Relaxed structures from a DFT study of these cases:
- tricarbonyl(trimethylenemethane)ruthenium adsorbed on a full inhibitor layer of acetic acid (bound by AcOH → C2H3O* + O* + ½ H2; 3.9 per nm²) on bare Mo(110)
- the reaction Ru(tmm)(CO)3 → C7H5O3Ru* + H* (by C-H scission; Ru(tmm)(CO)3 = tricarbonyl(trimethylenemethane)ruthenium) at a full inhibitor layer of acetic acid (bound by AcOH → C2H3O* + O* + ½ H2; 3.9 per nm²) on bare Mo(110)
- the reaction Ru(tmm)(CO)3 → Ru(tmm)(CO)2* + CO* (Ru(tmm)(CO)3 = tricarbonyl(trimethylenemethane)ruthenium) at a full inhibitor layer of acetic acid (bound by AcOH → C2H3O* + O* + ½ H2; 3.9 per nm²) on bare Mo(110)
- the reaction [O]* + Ru(tmm)(CO)3 → [O]Ru(tmm)(CO)2* + CO (Ru(tmm)(CO)3 = tricarbonyl(trimethylenemethane)ruthenium) at a full inhibitor layer of acetic acid (bound by AcOH → C2H3O* + O* + ½ H2; 3.9 per nm²) on bare Mo(110)
- tricarbonyl(trimethylenemethane)ruthenium adsorbed on a full inhibitor layer of acetic acid (bound by AcOH → C2H3O* + O* + ½ H2; 3.9 per nm²), less one molecule per cell, on bare Mo(110)
- the reaction [O]* + Ru(tmm)(CO)3 → [O]Ru(tmm)(CO)2* + CO (Ru(tmm)(CO)3 = tricarbonyl(trimethylenemethane)ruthenium) at a full inhibitor layer of acetic acid (bound by AcOH → C2H3O* + O* + ½ H2; 3.9 per nm²), less one molecule per cell, on bare Mo(110)
- the reaction Ru(tmm)(CO)3 → C7H5O3Ru* + H* (by C-H scission; Ru(tmm)(CO)3 = tricarbonyl(trimethylenemethane)ruthenium) at a full inhibitor layer of acetic acid (bound by AcOH → C2H3O* + O* + ½ H2; 3.9 per nm²), less one molecule per cell, on bare Mo(110)
- the reaction Ru(tmm)(CO)3 → Ru(tmm)(CO)2* + CO* (Ru(tmm)(CO)3 = tricarbonyl(trimethylenemethane)ruthenium) at a full inhibitor layer of acetic acid (bound by AcOH → C2H3O* + O* + ½ H2; 3.9 per nm²), less one molecule per cell, on bare Mo(110)

They can include metastable forms and reference structures, such as a clean host or a free molecule. Learned potentials proposed many of the starting structures, and made any amorphous part.

A slab (C19H24Mo88O15Ru), relaxed in r2SCAN+rVV10 with the first 44 atoms held:
147
Lattice="12.9631 0 0 -6.1003 11.8623 0 0 0 27.5" pbc="T T F"
Mo 6.482 0 6
Mo 9.15 0.539 6
Mo 11.819 1.078 6
Mo 1.525 1.618 6
Mo 4.194 2.157 6
Mo 6.863 2.696 6
Mo 9.532 3.235 6
Mo -0.762 3.774 6
Mo 1.906 4.314 6
Mo 4.575 4.853 6
Mo 7.244 5.392 6
Mo -3.05 5.931 6
Mo -0.381 6.47 6
Mo 2.288 7.01 6
Mo 4.957 7.549 6
Mo 7.625 8.088 6
Mo -2.669 8.627 6
Mo 0 9.166 6
Mo 2.669 9.706 6
Mo 5.338 10.245 6
Mo -4.957 10.784 6
Mo -2.288 11.323 6
Mo 0 0 8.223
Mo 2.669 0.539 8.223
Mo 5.338 1.078 8.223
Mo 8.007 1.618 8.223
Mo 10.676 2.157 8.223
Mo 0.381 2.696 8.223
Mo 3.05 3.235 8.223
Mo 5.719 3.774 8.223
Mo 8.388 4.314 8.223
Mo -1.906 4.853 8.223
Mo 0.763 5.392 8.223
Mo 3.431 5.931 8.223
Mo 6.1 6.47 8.223
Mo 8.769 7.01 8.223
Mo -1.525 7.549 8.223
Mo 1.144 8.088 8.223
Mo 3.813 8.627 8.223
Mo 6.482 9.166 8.223
Mo -3.813 9.706 8.223
Mo -1.144 10.245 8.223
Mo 1.525 10.784 8.223
Mo 4.194 11.323 8.223
Mo 4.588 4.853 10.417
Mo 7.256 5.425 10.439
Mo 9.89 5.932 10.44
Mo 2.317 7.003 10.439
Mo 7.617 8.109 10.448
Mo 0.024 9.148 10.407
Mo 2.692 9.722 10.442
Mo -4.909 10.798 10.448
Mo -2.245 11.316 10.414
Mo 9.155 0.552 10.461
Mo 11.846 1.081 10.46
Mo 1.525 1.642 10.488
Mo 4.177 2.162 10.499
Mo 6.845 2.698 10.469
Mo 9.493 3.249 10.452
Mo -0.795 3.758 10.476
Mo 1.882 4.293 10.474
Mo -0.384 6.47 10.455
Mo 4.977 7.567 10.492
Mo -2.649 8.635 10.486
Mo 5.351 10.281 10.466
Mo 0.371 11.836 10.478
Mo 0.757 5.457 12.541
Mo 0.05 0.178 12.62
Mo 5.733 3.89 12.61
Mo 3.376 5.916 12.649
Mo 6.04 6.504 12.623
Mo -1.522 7.544 12.611
Mo 1.188 8.116 12.623
Mo 3.88 8.675 12.626
Mo -3.867 9.735 12.638
Mo 1.583 10.68 12.608
Mo 2.754 0.443 12.66
Mo 7.972 1.543 12.684
Mo 10.667 2.189 12.652
Mo 3.074 3.289 12.666
Mo 8.45 4.269 12.667
Mo -1.822 4.899 12.671
Mo 8.821 7.062 12.691
Mo 6.549 9.359 12.675
Mo -1.08 10.278 12.747
Mo 5.328 1.192 12.846
Mo 4.224 11.319 12.759
Mo 0.262 2.829 13
O 1.841 6.586 13.827
O 4.492 7.116 13.791
O 9.086 2.723 13.857
O 4.974 9.807 13.894
O 2.643 11.851 13.867
H 6.679 1.302 14.043
O -0.312 4.51 13.973
O 11.546 0.716 14.106
O 7.188 7.62 14.068
O -0.427 8.687 14.13
O -2.702 10.78 14.126
C 1.547 1.253 14.184
O 9.449 5.507 14.16
C -2.499 6.469 14.216
C 8.098 8.675 14.232
C 0.603 9.63 14.236
O 1.846 2.618 14.3
C 4.797 2.762 14.277
C -1.7 11.76 14.323
C 11.83 2.081 14.411
H 3.855 2.522 14.77
H 7.587 3.624 14.836
C 6.763 4.337 14.833
C 5.376 3.882 15.004
H 6.993 5.354 15.13
C 1.223 0.64 15.526
H -5.704 11.79 15.478
C -2.054 6.681 15.636
C 8.298 8.928 15.695
C 1.043 9.808 15.655
C 4.666 0.052 15.788
C 11.35 2.488 15.761
H -1.128 6.121 15.805
H -1.844 7.73 15.837
H 1.661 10.7 15.762
H 2.085 0.094 15.912
H 10.316 2.167 15.908
H -1.552 3.57 15.863
H 1.648 8.938 15.933
H -3.852 9.629 15.871
H 5.699 0.344 15.967
C 4.64 4.661 15.98
H 4.829 5.73 16.008
H 3.601 4.389 16.146
H 7.376 9.337 16.12
H 4.041 0.846 16.21
H 0.971 1.428 16.236
H 8.51 7.989 16.213
H -2.814 6.312 16.327
H 0.196 9.855 16.341
H -1.658 10.989 16.329
H -1.007 2.033 16.55
Ru 6.184 3.473 16.956
C 7.511 2.085 17.173
O 8.268 1.235 17.324
C 6.832 4.831 18.118
C 5.004 2.659 18.157
O 4.265 2.195 18.906
O 7.19 5.625 18.865

A slab (C19H24Mo88O15Ru), relaxed in r2SCAN+rVV10 with the first 44 atoms held:
147
Lattice="12.9631 0 0 -6.1003 11.8623 0 0 0 27.5" pbc="T T F"
Mo 6.482 0 6
Mo 9.15 0.539 6
Mo 11.819 1.078 6
Mo 1.525 1.618 6
Mo 4.194 2.157 6
Mo 6.863 2.696 6
Mo 9.532 3.235 6
Mo -0.762 3.774 6
Mo 1.906 4.314 6
Mo 4.575 4.853 6
Mo 7.244 5.392 6
Mo -3.05 5.931 6
Mo -0.381 6.47 6
Mo 2.288 7.01 6
Mo 4.957 7.549 6
Mo 7.625 8.088 6
Mo -2.669 8.627 6
Mo 0 9.166 6
Mo 2.669 9.706 6
Mo 5.338 10.245 6
Mo -4.957 10.784 6
Mo -2.288 11.323 6
Mo 0 0 8.223
Mo 2.669 0.539 8.223
Mo 5.338 1.078 8.223
Mo 8.007 1.618 8.223
Mo 10.676 2.157 8.223
Mo 0.381 2.696 8.223
Mo 3.05 3.235 8.223
Mo 5.719 3.774 8.223
Mo 8.388 4.314 8.223
Mo -1.906 4.853 8.223
Mo 0.763 5.392 8.223
Mo 3.431 5.931 8.223
Mo 6.1 6.47 8.223
Mo 8.769 7.01 8.223
Mo -1.525 7.549 8.223
Mo 1.144 8.088 8.223
Mo 3.813 8.627 8.223
Mo 6.482 9.166 8.223
Mo -3.813 9.706 8.223
Mo -1.144 10.245 8.223
Mo 1.525 10.784 8.223
Mo 4.194 11.323 8.223
Mo 4.586 4.849 10.421
Mo 7.257 5.433 10.425
Mo 9.893 5.937 10.436
Mo 2.32 7 10.439
Mo 7.613 8.108 10.449
Mo 0.022 9.148 10.403
Mo 2.689 9.723 10.44
Mo -2.245 11.318 10.42
Mo 9.154 0.556 10.462
Mo 11.842 1.081 10.458
Mo 1.528 1.644 10.493
Mo 4.175 2.154 10.504
Mo 6.847 2.688 10.463
Mo 9.492 3.254 10.456
Mo -0.79 3.76 10.475
Mo 1.881 4.291 10.473
Mo -0.384 6.469 10.456
Mo 4.978 7.571 10.49
Mo -2.65 8.634 10.485
Mo 5.349 10.282 10.463
Mo -4.908 10.801 10.451
Mo 0.369 11.837 10.49
Mo 0.761 5.456 12.547
Mo 0.049 0.176 12.618
Mo 10.664 2.188 12.645
Mo 5.769 3.921 12.562
Mo 8.456 4.261 12.649
Mo 3.387 5.908 12.647
Mo 6.053 6.493 12.643
Mo -1.516 7.543 12.609
Mo 1.189 8.11 12.613
Mo 3.874 8.68 12.624
Mo -3.876 9.714 12.634
Mo 1.584 10.688 12.605
Mo 2.773 0.433 12.673
Mo 7.948 1.568 12.696
Mo 3.083 3.253 12.686
Mo -1.82 4.906 12.677
Mo 8.827 7.041 12.692
Mo 6.542 9.363 12.67
Mo -1.086 10.275 12.753
Mo 4.215 11.326 12.761
Mo 5.303 1.235 12.896
Mo 0.239 2.832 12.998
O 1.844 6.585 13.826
O 4.497 7.127 13.78
O 8.738 0.001 13.868
O 9.074 2.749 13.852
O 4.972 9.811 13.893
O -0.314 4.513 13.983
O 11.547 0.711 14.115
H 6.676 1.293 14.072
O 7.193 7.598 14.077
O -0.431 8.695 14.133
O -2.731 10.787 14.115
C 1.514 1.229 14.167
O 9.44 5.487 14.157
C -2.512 6.458 14.215
C 8.08 8.669 14.23
C 0.631 9.602 14.229
O 1.815 2.594 14.29
C 4.818 2.873 14.309
C -1.669 11.711 14.327
C 11.811 2.078 14.414
H 3.753 2.902 14.627
C 5.455 3.992 15.02
H 7.483 3.178 15.257
C 1.212 0.623 15.516
H -5.621 11.677 15.457
C 6.797 3.957 15.56
H 3.546 4.92 15.551
C -2.068 6.673 15.635
C 1.123 9.729 15.639
C 8.275 8.941 15.691
H 1.768 10.6 15.748
C 11.316 2.491 15.757
C 4.609 4.898 15.779
H 7.253 4.908 15.817
H -1.156 6.094 15.814
H -1.837 7.72 15.828
C -1.365 11.762 15.787
H 5.779 0.158 15.942
H 10.274 2.189 15.89
H -1.572 3.573 15.859
H 1.714 8.834 15.867
H -3.912 9.683 15.86
H 2.121 0.201 15.951
H 5.024 5.868 16.03
H 7.333 9.302 16.118
H 0.841 1.393 16.192
H 8.537 8.016 16.211
H 4.133 0.67 16.278
H -2.839 6.328 16.327
H -1.582 10.802 16.266
H 0.306 9.775 16.36
H 11.905 2.029 16.555
Ru 5.322 3.295 17.06
C 6.358 1.824 17.763
C 3.621 2.838 17.846
O 7.034 1.011 18.202
O 2.606 2.627 18.333
C 5.861 4.52 18.355
O 6.179 5.296 19.137

A slab (C12H18Mo88O12), relaxed in r2SCAN+rVV10 with the first 44 atoms held:
130
Lattice="12.9631 0 0 -6.1003 11.8623 0 0 0 25" pbc="T T F"
Mo 6.482 0 6
Mo 9.15 0.539 6
Mo 11.819 1.078 6
Mo 1.525 1.618 6
Mo 4.194 2.157 6
Mo 6.863 2.696 6
Mo 9.532 3.235 6
Mo -0.762 3.774 6
Mo 1.906 4.314 6
Mo 4.575 4.853 6
Mo 7.244 5.392 6
Mo -3.05 5.931 6
Mo -0.381 6.47 6
Mo 2.288 7.01 6
Mo 4.957 7.549 6
Mo 7.625 8.088 6
Mo -2.669 8.627 6
Mo 0 9.166 6
Mo 2.669 9.706 6
Mo 5.338 10.245 6
Mo -4.957 10.784 6
Mo -2.288 11.323 6
Mo 0 0 8.223
Mo 2.669 0.539 8.223
Mo 5.338 1.078 8.223
Mo 8.007 1.618 8.223
Mo 10.676 2.157 8.223
Mo 0.381 2.696 8.223
Mo 3.05 3.235 8.223
Mo 5.719 3.774 8.223
Mo 8.388 4.314 8.223
Mo -1.906 4.853 8.223
Mo 0.763 5.392 8.223
Mo 3.431 5.931 8.223
Mo 6.1 6.47 8.223
Mo 8.769 7.01 8.223
Mo -1.525 7.549 8.223
Mo 1.144 8.088 8.223
Mo 3.813 8.627 8.223
Mo 6.482 9.166 8.223
Mo -3.813 9.706 8.223
Mo -1.144 10.245 8.223
Mo 1.525 10.784 8.223
Mo 4.194 11.323 8.223
Mo 1.531 1.629 10.45
Mo 1.888 4.321 10.422
Mo 4.605 4.851 10.431
Mo 2.323 6.998 10.422
Mo 7.613 8.115 10.434
Mo 0.021 9.15 10.382
Mo 0.378 11.828 10.431
Mo 9.139 0.556 10.473
Mo 11.828 1.079 10.467
Mo 4.188 2.163 10.465
Mo 6.858 2.712 10.467
Mo 9.521 3.257 10.53
Mo -0.768 3.769 10.463
Mo 7.267 5.418 10.469
Mo 9.897 5.93 10.459
Mo -0.387 6.485 10.454
Mo 4.984 7.558 10.495
Mo -2.656 8.644 10.507
Mo 2.689 9.716 10.456
Mo 5.321 10.272 10.458
Mo -4.922 10.8 10.466
Mo -2.292 11.339 10.5
Mo 0.779 5.42 12.546
Mo 0.02 0.137 12.563
Mo 3.076 3.288 12.576
Mo 5.751 3.809 12.61
Mo 3.381 5.912 12.642
Mo -1.518 7.534 12.594
Mo 1.209 8.072 12.611
Mo 3.884 8.63 12.628
Mo 1.476 10.701 12.626
Mo 2.675 0.635 12.748
Mo 5.38 1.092 12.667
Mo 7.946 1.534 12.695
Mo 10.67 2.168 12.661
Mo 0.255 2.803 12.727
Mo -1.863 4.994 12.728
Mo 6.098 6.434 12.685
Mo 8.784 7.122 12.732
Mo 6.55 9.294 12.669
Mo -1.101 10.277 12.741
Mo 8.452 4.237 12.766
Mo -3.899 9.801 12.751
Mo 4.218 11.303 12.756
O 1.846 6.559 13.842
O 4.517 7.065 13.803
O 2.59 11.845 13.85
O 9.116 2.645 13.876
O -0.275 4.375 13.902
O 4.954 9.776 13.876
C 4.575 2.453 14.118
O 7.138 7.662 14.104
O -0.395 8.582 14.101
O 11.545 0.537 14.202
C 0.605 9.549 14.236
C -0.516 1.559 14.259
O 3.221 2.133 14.296
O 9.749 4.964 14.33
C -2.917 6.32 14.258
C 8.058 8.695 14.307
C -2.03 11.256 14.326
O -3.407 11.142 14.356
H 5.958 3.928 14.964
C 5.155 3.226 15.277
C -2.383 6.789 15.588
H -2.186 7.859 15.599
H 5.626 0.053 15.683
C -0.036 1.829 15.651
H 0.793 2.537 15.653
C 1.095 9.63 15.65
C -1.533 11.663 15.684
H 4.382 3.812 15.782
H -1.459 6.256 15.833
C 8.131 8.998 15.774
H 1.788 10.463 15.767
H 1.621 8.7 15.89
H 5.643 2.552 15.99
H -3.994 9.645 16.016
H 3.981 0.641 16.065
H 0.291 0.893 16.116
H 7.205 9.504 16.067
H -0.857 2.249 16.241
H 8.195 8.069 16.344
H -3.117 6.551 16.363
H 0.268 9.735 16.355
H -1.692 10.822 16.371

A slab (C19H24Mo88O15Ru), relaxed in r2SCAN+rVV10 with the first 44 atoms held:
147
Lattice="12.9631 0 0 -6.1003 11.8623 0 0 0 27.5" pbc="T T F"
Mo 6.482 0 6
Mo 9.15 0.539 6
Mo 11.819 1.078 6
Mo 1.525 1.618 6
Mo 4.194 2.157 6
Mo 6.863 2.696 6
Mo 9.532 3.235 6
Mo -0.762 3.774 6
Mo 1.906 4.314 6
Mo 4.575 4.853 6
Mo 7.244 5.392 6
Mo -3.05 5.931 6
Mo -0.381 6.47 6
Mo 2.288 7.01 6
Mo 4.957 7.549 6
Mo 7.625 8.088 6
Mo -2.669 8.627 6
Mo 0 9.166 6
Mo 2.669 9.706 6
Mo 5.338 10.245 6
Mo -4.957 10.784 6
Mo -2.288 11.323 6
Mo 0 0 8.223
Mo 2.669 0.539 8.223
Mo 5.338 1.078 8.223
Mo 8.007 1.618 8.223
Mo 10.676 2.157 8.223
Mo 0.381 2.696 8.223
Mo 3.05 3.235 8.223
Mo 5.719 3.774 8.223
Mo 8.388 4.314 8.223
Mo -1.906 4.853 8.223
Mo 0.763 5.392 8.223
Mo 3.431 5.931 8.223
Mo 6.1 6.47 8.223
Mo 8.769 7.01 8.223
Mo -1.525 7.549 8.223
Mo 1.144 8.088 8.223
Mo 3.813 8.627 8.223
Mo 6.482 9.166 8.223
Mo -3.813 9.706 8.223
Mo -1.144 10.245 8.223
Mo 1.525 10.784 8.223
Mo 4.194 11.323 8.223
Mo 11.835 1.072 10.447
Mo 1.539 1.627 10.445
Mo -0.754 3.757 10.434
Mo 1.907 4.319 10.438
Mo 9.904 5.912 10.422
Mo 2.317 7.01 10.42
Mo 0.018 9.157 10.382
Mo 2.675 9.728 10.443
Mo 0.37 11.844 10.416
Mo 9.142 0.561 10.458
Mo 4.19 2.181 10.473
Mo 6.861 2.714 10.477
Mo 9.524 3.251 10.487
Mo 4.619 4.884 10.468
Mo 7.262 5.412 10.509
Mo -0.379 6.472 10.455
Mo 4.959 7.584 10.483
Mo 7.605 8.091 10.505
Mo -2.651 8.636 10.494
Mo 5.329 10.265 10.451
Mo -4.918 10.777 10.456
Mo -2.297 11.335 10.483
Mo 0.775 5.425 12.525
Mo 0.016 0.129 12.554
Mo 10.689 2.194 12.635
Mo 3.098 3.27 12.618
Mo -1.852 4.924 12.645
Mo -1.538 7.598 12.641
Mo 1.199 8.09 12.61
Mo 3.863 8.642 12.618
Mo 1.469 10.728 12.589
Mo 2.648 0.611 12.709
Mo 5.361 1.054 12.667
Mo 7.955 1.549 12.667
Mo 0.272 2.8 12.7
Mo 5.69 3.663 12.692
Mo 3.39 5.936 12.673
Mo 6.567 9.285 12.746
Mo -3.931 9.786 12.684
Mo -1.142 10.283 12.737
Mo 4.202 11.318 12.715
Mo 8.396 4.315 12.787
Mo 8.914 7.069 12.754
Mo 6.065 6.504 12.891
O 8.682 0.018 13.813
O 9.181 2.676 13.82
O 1.802 6.554 13.817
O 4.889 9.84 13.847
O -0.266 4.369 13.876
O 4.345 7.132 13.957
O 11.512 0.592 14.138
C 6.656 5.103 14.054
O -0.321 8.635 14.145
C -0.506 1.576 14.24
O 9.615 5.398 14.217
C 0.598 9.674 14.217
O 3.14 2.029 14.272
C 4.532 2.24 14.264
C -2.41 6.426 14.261
O 6.729 7.966 14.294
C 8.083 8.326 14.275
O -3.554 11.094 14.318
C -2.191 11.087 14.361
O 7.063 4.05 14.581
H 2.137 4.82 15.617
C 1.092 9.966 15.603
C -0.074 1.817 15.65
H 0.785 2.487 15.692
C 5.021 2.569 15.654
C -1.895 6.557 15.664
C -4.449 8.681 15.67
H -3.392 8.929 15.711
H 1.312 11.027 15.714
H 6.04 2.217 15.806
H -1.356 7.488 15.818
H 2.029 9.429 15.769
C -1.75 11.322 15.774
H 5.01 3.641 15.855
H -1.206 5.727 15.856
H -0.743 11.715 15.856
H 1.192 7.126 15.991
H 7.933 9.528 16.048
H 0.183 0.865 16.126
H -0.901 2.269 16.209
H 3.642 0.13 16.266
Ru 4.077 6.883 16.307
H 8.324 7.825 16.324
H -1.791 10.365 16.307
H 4.358 2.093 16.378
H -2.725 6.479 16.37
H 0.377 9.645 16.36
C 2.787 4.989 16.47
C 5.802 6.207 16.57
C 4.652 8.638 16.669
C 1.867 7.217 16.832
H 3.288 4.123 16.875
O 6.819 5.842 16.981
O 4.985 9.684 17.013
C 2.487 6.057 17.359
H 1.719 8.052 17.503
C 3.53 6.352 18.31
H 4.11 5.53 18.715
H 3.396 7.194 18.978

A slab (C18H24Mo88O14Ru), relaxed in r2SCAN+rVV10 with the first 44 atoms held:
145
Lattice="12.9631 0 0 -6.1003 11.8623 0 0 0 27.5" pbc="T T F"
Mo 6.482 0 6
Mo 9.15 0.539 6
Mo 11.819 1.078 6
Mo 1.525 1.618 6
Mo 4.194 2.157 6
Mo 6.863 2.696 6
Mo 9.532 3.235 6
Mo -0.762 3.774 6
Mo 1.906 4.314 6
Mo 4.575 4.853 6
Mo 7.244 5.392 6
Mo -3.05 5.931 6
Mo -0.381 6.47 6
Mo 2.288 7.01 6
Mo 4.957 7.549 6
Mo 7.625 8.088 6
Mo -2.669 8.627 6
Mo 0 9.166 6
Mo 2.669 9.706 6
Mo 5.338 10.245 6
Mo -4.957 10.784 6
Mo -2.288 11.323 6
Mo 0 0 8.223
Mo 2.669 0.539 8.223
Mo 5.338 1.078 8.223
Mo 8.007 1.618 8.223
Mo 10.676 2.157 8.223
Mo 0.381 2.696 8.223
Mo 3.05 3.235 8.223
Mo 5.719 3.774 8.223
Mo 8.388 4.314 8.223
Mo -1.906 4.853 8.223
Mo 0.763 5.392 8.223
Mo 3.431 5.931 8.223
Mo 6.1 6.47 8.223
Mo 8.769 7.01 8.223
Mo -1.525 7.549 8.223
Mo 1.144 8.088 8.223
Mo 3.813 8.627 8.223
Mo 6.482 9.166 8.223
Mo -3.813 9.706 8.223
Mo -1.144 10.245 8.223
Mo 1.525 10.784 8.223
Mo 4.194 11.323 8.223
Mo 6.861 2.706 10.439
Mo 1.898 4.324 10.435
Mo 4.604 4.852 10.434
Mo 9.893 5.93 10.443
Mo 2.321 7.006 10.429
Mo 0.022 9.155 10.386
Mo 0.378 11.835 10.418
Mo 9.149 0.562 10.473
Mo 11.829 1.079 10.474
Mo 1.538 1.632 10.456
Mo 4.184 2.167 10.457
Mo 9.517 3.253 10.513
Mo -0.764 3.762 10.453
Mo 7.264 5.419 10.459
Mo -0.387 6.479 10.462
Mo 4.982 7.553 10.516
Mo 7.622 8.105 10.468
Mo -2.651 8.643 10.509
Mo 2.688 9.716 10.45
Mo 5.331 10.264 10.464
Mo -4.919 10.794 10.466
Mo -2.295 11.336 10.49
Mo 0.778 5.431 12.541
Mo 0.019 0.14 12.567
Mo 5.395 1.093 12.63
Mo 3.105 3.282 12.617
Mo 5.732 3.809 12.582
Mo -1.526 7.59 12.637
Mo 1.2 8.095 12.619
Mo 3.875 8.645 12.639
Mo 1.48 10.727 12.6
Mo 2.692 0.644 12.744
Mo 7.96 1.562 12.678
Mo 10.678 2.205 12.688
Mo 0.284 2.803 12.711
Mo 8.401 4.249 12.68
Mo -1.833 4.934 12.667
Mo 3.387 5.916 12.665
Mo 6.027 6.431 12.709
Mo 8.824 7.084 12.735
Mo 6.575 9.26 12.698
Mo -3.931 9.82 12.733
Mo -1.122 10.285 12.74
Mo 4.217 11.282 12.75
O 8.697 0.018 13.826
O 1.824 6.565 13.832
O 9.102 2.737 13.873
O -0.263 4.37 13.895
O 4.451 7.085 13.917
O 4.962 9.778 13.88
C 4.675 2.376 14.149
O 9.467 5.478 14.127
O 7.157 7.655 14.103
O 11.496 0.607 14.154
C -0.494 1.571 14.248
C -2.46 6.42 14.226
O -0.331 8.644 14.161
C 0.597 9.673 14.232
O 3.295 2.123 14.312
C 8.168 8.608 14.29
O -3.491 11.138 14.349
C -2.12 11.194 14.34
H 6.43 2.852 15.312
C 5.342 2.898 15.395
H 5.052 3.927 15.611
H 2.278 4.897 15.646
C 1.094 9.958 15.619
H 5.484 0.044 15.734
C -0.041 1.8 15.654
H 0.825 2.462 15.686
C -2.008 6.532 15.651
C -4.51 8.82 15.746
H 1.287 11.022 15.746
C -1.645 11.562 15.715
H -1.39 7.413 15.808
H 2.049 9.451 15.768
H -1.409 5.647 15.893
H -3.477 9.124 15.899
H 3.796 0.465 16.133
H 0.22 0.843 16.119
H 1.54 7.225 16.057
H 7.807 9.61 16.139
H -0.853 2.252 16.232
Ru 4.407 6.812 16.203
H 5.043 2.291 16.257
C 6.105 6.017 16.29
H -2.87 6.55 16.321
H 8.253 7.904 16.306
H 0.393 9.605 16.377
H -1.728 10.675 16.354
C 2.991 5.009 16.455
O 7.134 5.558 16.548
C 5.031 8.54 16.594
H 3.447 4.101 16.826
C 2.268 7.29 16.855
O 5.36 9.571 16.989
C 2.835 6.093 17.36
H 2.207 8.143 17.519
C 3.952 6.303 18.245
H 4.493 5.437 18.61
H 3.923 7.149 18.922

A slab (C17H21Mo88O13Ru), relaxed in r2SCAN+rVV10 with the first 44 atoms held:
140
Lattice="12.9631 0 0 -6.1003 11.8623 0 0 0 27.5" pbc="T T F"
Mo 6.482 0 6
Mo 9.15 0.539 6
Mo 11.819 1.078 6
Mo 1.525 1.618 6
Mo 4.194 2.157 6
Mo 6.863 2.696 6
Mo 9.532 3.235 6
Mo -0.762 3.774 6
Mo 1.906 4.314 6
Mo 4.575 4.853 6
Mo 7.244 5.392 6
Mo -3.05 5.931 6
Mo -0.381 6.47 6
Mo 2.288 7.01 6
Mo 4.957 7.549 6
Mo 7.625 8.088 6
Mo -2.669 8.627 6
Mo 0 9.166 6
Mo 2.669 9.706 6
Mo 5.338 10.245 6
Mo -4.957 10.784 6
Mo -2.288 11.323 6
Mo 0 0 8.223
Mo 2.669 0.539 8.223
Mo 5.338 1.078 8.223
Mo 8.007 1.618 8.223
Mo 10.676 2.157 8.223
Mo 0.381 2.696 8.223
Mo 3.05 3.235 8.223
Mo 5.719 3.774 8.223
Mo 8.388 4.314 8.223
Mo -1.906 4.853 8.223
Mo 0.763 5.392 8.223
Mo 3.431 5.931 8.223
Mo 6.1 6.47 8.223
Mo 8.769 7.01 8.223
Mo -1.525 7.549 8.223
Mo 1.144 8.088 8.223
Mo 3.813 8.627 8.223
Mo 6.482 9.166 8.223
Mo -3.813 9.706 8.223
Mo -1.144 10.245 8.223
Mo 1.525 10.784 8.223
Mo 4.194 11.323 8.223
Mo -0.759 3.745 10.444
Mo 1.886 4.32 10.422
Mo 4.606 4.856 10.444
Mo 9.904 5.916 10.414
Mo 0.031 9.158 10.379
Mo 0.384 11.841 10.399
Mo 9.143 0.547 10.499
Mo 11.829 1.062 10.475
Mo 1.532 1.619 10.457
Mo 4.175 2.169 10.462
Mo 6.851 2.72 10.457
Mo 9.522 3.244 10.51
Mo 7.274 5.408 10.461
Mo -0.378 6.473 10.456
Mo 2.324 7.025 10.461
Mo 4.983 7.537 10.491
Mo 7.61 8.102 10.486
Mo -2.651 8.631 10.474
Mo 2.674 9.704 10.488
Mo 5.32 10.253 10.455
Mo -4.911 10.785 10.456
Mo -2.279 11.341 10.484
Mo 0.765 5.423 12.542
Mo 12.928 0.061 12.586
Mo 5.389 1.105 12.642
Mo 3.069 3.267 12.594
Mo 5.734 3.819 12.603
Mo -1.843 4.9 12.641
Mo 3.378 5.911 12.648
Mo -1.513 7.63 12.591
Mo -1.154 10.28 12.63
Mo 1.464 10.72 12.617
Mo 2.649 0.603 12.75
Mo 7.929 1.585 12.678
Mo 10.643 2.224 12.681
Mo 0.253 2.781 12.696
Mo 8.398 4.312 12.708
Mo 6.05 6.471 12.742
Mo 8.885 7.004 12.718
Mo 1.093 8.11 12.695
Mo 3.899 8.727 12.705
Mo 6.617 9.205 12.66
Mo -3.903 9.776 12.679
Mo 4.212 11.246 12.754
O 8.654 0.088 13.792
O 1.816 6.537 13.817
O 4.469 7.056 13.829
O 9.074 2.764 13.864
O -0.265 4.361 13.887
C 4.586 2.384 14.125
O 11.473 0.606 14.164
C -0.487 1.547 14.241
O 9.558 5.447 14.2
C -2.413 6.43 14.178
C 8.053 8.262 14.236
O 3.233 2.068 14.297
O 6.703 7.891 14.255
C -2.115 11.042 14.315
O -3.482 11.065 14.342
C 1.52 9.373 14.723
C 4.091 9.74 14.772
H 1.188 10.433 14.761
H 5.968 3.853 14.978
H 4.059 10.813 14.974
H 0.716 8.705 15.056
C 2.871 9.041 15.222
H 4.98 9.32 15.239
C 5.171 3.143 15.289
C -1.815 6.656 15.537
C -0.028 1.781 15.644
H -1.257 7.596 15.57
C 8.478 8.628 15.631
H -0.487 11.599 15.626
H 0.847 2.431 15.665
H -3.437 8.91 15.681
C -1.553 11.388 15.665
H 4.4 3.717 15.809
H -1.123 5.838 15.762
H 5.668 2.462 15.988
H 7.874 9.456 16.014
H 4.02 0.39 16.083
H 0.228 0.827 16.118
H 2.163 7.17 16.061
H -0.831 2.251 16.222
C 2.892 7.962 16.16
H -2.59 6.683 16.305
H 8.309 7.763 16.283
H -1.713 10.544 16.347
H 3.86 7.652 16.536
Ru 1.999 9.784 17.054
C 1.53 11.627 17.318
O 7.352 0.866 17.495
C 0.672 8.84 18.065
C 3.364 9.933 18.31
O -0.034 8.281 18.777
O 4.19 9.98 19.11
